Relaxed crystal structures

FeTaO4 (I41md), relaxed in r2SCANh:
{"group": "I4_1md", "cell": {"a": 6.601, "c": 6.071}, "sites": [["Fe", "4a", 0, 0, 0], ["Ta", "4a", 0, 0, 0.5122], ["O", "8b", 0, 0.3016, 0.9957], ["O", "8b", 0, 0.3028, 0.5075]]}
